Relaxed crystal structures

KTaO3 (Pm-3m), relaxed in r2SCAN:
{"group": "Pm-3m", "cell": {"a": 3.99}, "sites": [["O", "3c", 0, 0.5, 0.5], ["K", "1a", 0, 0, 0], ["Ta", "1b", 0.5, 0.5, 0.5]]}

RbPaO3 (Pm-3m), relaxed in r2SCAN:
{"group": "Pm-3m", "cell": {"a": 4.382}, "sites": [["O", "3c", 0, 0.5, 0.5], ["Rb", "1a", 0, 0, 0], ["Pa", "1b", 0.5, 0.5, 0.5]]}

InPaO3 (Pm-3m), relaxed in r2SCAN:
{"group": "Pm-3m", "cell": {"a": 4.375}, "sites": [["O", "3c", 0, 0.5, 0.5], ["In", "1a", 0, 0, 0], ["Pa", "1b", 0.5, 0.5, 0.5]]}

InPaO3 (R3m), no spin, relaxed in r2SCAN:
{"group": "R3m", "cell": {"a": 6.214, "c": 7.467}, "sites": [["In", "3a", 0, 0, 0], ["Pa", "3a", 0, 0, 0.4638], ["O", "9b", 0.1563, 0.8437, 0.273]]}

TlUO3 (Pm-3m), relaxed in r2SCAN:
{"group": "Pm-3m", "cell": {"a": 4.329}, "sites": [["O", "3c", 0, 0.5, 0.5], ["Tl", "1a", 0, 0, 0], ["U", "1b", 0.5, 0.5, 0.5]]}

RbTaO3 (Pm-3m), relaxed in PBEsol:
{"group": "Pm-3m", "cell": {"a": 4.023}, "sites": [["O", "3c", 0, 0.5, 0.5], ["Rb", "1a", 0, 0, 0], ["Ta", "1b", 0.5, 0.5, 0.5]]}

TlPaO3 (Fd-3m), relaxed in r2SCAN:
{"group": "Fd-3m", "origin": 2, "cell": {"a": 11.505}, "sites": [["Tl", "16c", 0, 0, 0], ["Pa", "16d", 0.5, 0.5, 0.5], ["O", "48f", 0.4317, 0.125, 0.125]]}

CsPaO3 (P63/mmc), relaxed in r2SCAN:
{"group": "P6_3/mmc", "cell": {"a": 6.471, "c": 15.654}, "sites": [["Cs", "2b", 0, 0, 0.25], ["Cs", "4f", "1/3", "2/3", 0.1081], ["Pa", "2a", 0, 0, 0], ["Pa", "4f", "1/3", "2/3", 0.8526], ["O", "6h", 0.5329, 0.0658, 0.25], ["O", "12k", 0.8369, 0.6738, 0.0785]]}
